Relaxed structures: Fm-3m La(100) on Pnnm NiSb2(010)

9 cells of La(100) on 6 of NiSb2(010), with [011] along [201]; the film is strained by −0.1% and −3.8% in the plane and +4.4% along its normal. The learned potential PET-MAD placed the film on the substrate, for up to three pairs of terminations. DFT then relaxed up to 6 Å on each side of the interface, with the rest of the substrate held and the rest of the film rigid, and the same atoms of each slab alone.

The interface (La45Ni24Sb48), relaxed in r2SCAN+rVV10:
117
Lattice="3.848 10.344 0 -11.5439 0 0 0 0 38.4" pbc="T T F"
Sb -7.698 3.718 7.333
Sb -3.85 3.718 7.333
Sb -0.002 3.718 7.333
Sb -7.698 8.89 7.333
Sb -3.85 8.89 7.333
Sb -0.002 8.89 7.333
Ni -9.622 2.536 8.439
Ni -5.774 2.536 8.439
Ni -1.926 2.536 8.439
Ni -5.774 7.708 8.439
Ni -1.926 7.708 8.439
Ni 1.922 7.708 8.439
Sb -7.696 0.966 8.965
Sb -3.848 0.966 8.965
Sb 0 0.966 8.965
Sb -7.696 6.138 8.965
Sb -3.848 6.138 8.965
Sb 0 6.138 8.965
Sb -9.621 3.743 10.562
Sb -5.773 3.743 10.562
Sb -1.925 3.743 10.562
Sb -5.773 8.915 10.562
Sb -1.925 8.915 10.562
Sb 1.923 8.915 10.562
Ni -7.697 0.005 11.407
Ni -3.849 0.005 11.407
Ni -0.001 0.005 11.407
Ni -7.697 5.177 11.407
Ni -3.849 5.177 11.407
Ni -0.001 5.177 11.407
Sb -9.62 1.45 12.281
Sb -5.772 1.45 12.281
Sb -1.924 1.45 12.281
Sb -5.772 6.622 12.281
Sb -1.924 6.622 12.281
Sb 1.924 6.622 12.281
Sb -3.858 4.04 13.647
Sb 0.016 4.032 13.649
Sb -7.705 4.069 13.694
Sb -7.707 9.236 13.689
Sb -3.846 9.224 13.673
Sb -0.005 9.249 13.68
Ni -1.92 2.61 14.483
Ni -5.788 7.777 14.531
Ni -1.92 7.772 14.54
Ni 1.893 7.771 14.536
Ni -9.619 2.586 14.567
Ni -5.788 2.623 14.551
Sb -3.863 6.326 15.345
Sb -7.671 1.157 15.424
Sb -3.858 1.213 15.403
Sb -7.736 6.343 15.434
Sb -0.024 6.282 15.407
Sb -0.035 1.159 15.47
Sb -1.926 3.619 16.781
Sb -1.89 8.885 16.834
Sb 1.87 8.933 16.812
Sb -9.651 3.678 16.876
Sb -5.864 3.714 16.941
Sb -5.723 8.883 16.852
Ni -3.896 5.137 17.514
Ni -3.828 0.097 17.619
Ni -0.065 5.08 17.617
Ni -3.742 10.315 17.631
Ni -7.79 5.235 17.733
Ni -7.714 10.214 17.676
Sb -5.702 6.457 18.508
Sb -9.588 1.043 18.646
Sb 1.647 6.589 18.63
Sb -2.02 6.299 18.666
Sb -5.705 1.318 18.847
Sb -1.921 0.406 19.41
La -2.948 3.273 19.695
La -7.675 8.307 19.942
La -0.615 8.893 19.925
La -9.51 3.875 20.114
La -6.255 4.029 20.535
La -7.742 0.247 21.107
La -0.318 5.703 21.228
La -4.017 6.978 21.16
La 0.377 1.412 21.328
La 1.805 10.249 22.921
La -4.971 1.451 23.02
La -7.325 6.074 23.335
La -3.822 4.577 23.389
La -8.548 2.764 23.517
La -2.221 8.431 23.468
La -6.121 9.331 23.5
La -0.586 3.334 23.618
La 1.042 7.111 23.681
La -7.411 0.223 26.138
La -10.831 1.372 26.138
La -2.707 2.521 26.138
La -6.128 3.671 26.138
La -9.548 4.82 26.138
La -1.425 5.969 26.138
La -4.845 7.119 26.138
La -8.266 8.268 26.138
La -0.142 9.417 26.138
La -1.636 0.207 28.974
La -5.056 1.356 28.974
La -8.477 2.506 28.974
La -0.353 3.655 28.974
La -3.773 4.804 28.974
La -7.194 5.954 28.974
La 0.93 7.103 28.974
La -2.491 8.252 28.974
La -5.911 9.402 28.974
La -7.417 0.196 31.38
La -10.838 1.345 31.38
La -2.714 2.494 31.38
La -6.135 3.644 31.38
La -9.555 4.793 31.38
La -1.432 5.942 31.38
La -4.852 7.092 31.38
La -8.272 8.241 31.38
La -0.149 9.39 31.38

The strained slab of Fm-3m La(100) alone (La45), relaxed in r2SCAN+rVV10:
45
Lattice="3.848 10.344 0 -11.5439 0 0 0 0 24" pbc="T T F"
La -7.443 0.185 6.992
La -10.828 1.356 7.013
La -2.732 2.539 7.046
La -6.164 3.634 6.998
La -9.54 4.801 7.015
La -1.446 5.987 7.043
La -4.88 7.082 6.991
La -8.263 8.251 7.011
La -0.165 9.433 7.04
La -1.62 0.3 9.469
La -5.122 1.299 9.483
La -8.465 2.547 9.488
La -0.335 3.747 9.474
La -3.839 4.749 9.479
La -7.182 5.996 9.489
La 0.947 7.197 9.475
La -2.554 8.196 9.477
La -5.9 9.444 9.486
La -7.423 0.224 12.008
La -10.843 1.374 12.008
La -2.72 2.523 12.008
La -6.14 3.672 12.008
La -9.561 4.822 12.008
La -1.437 5.971 12.008
La -4.858 7.12 12.008
La -8.278 8.27 12.008
La -0.155 9.419 12.008
La -1.648 0.209 14.844
La -5.069 1.358 14.844
La -8.489 2.507 14.844
La -0.366 3.657 14.844
La -3.786 4.806 14.844
La -7.206 5.955 14.844
La 0.917 7.105 14.844
La -2.503 8.254 14.844
La -5.924 9.403 14.844
La -7.43 0.198 17.25
La -10.85 1.347 17.25
La -2.727 2.496 17.25
La -6.147 3.646 17.25
La -9.568 4.795 17.25
La -1.444 5.944 17.25
La -4.864 7.094 17.25
La -8.285 8.243 17.25
La -0.161 9.392 17.25
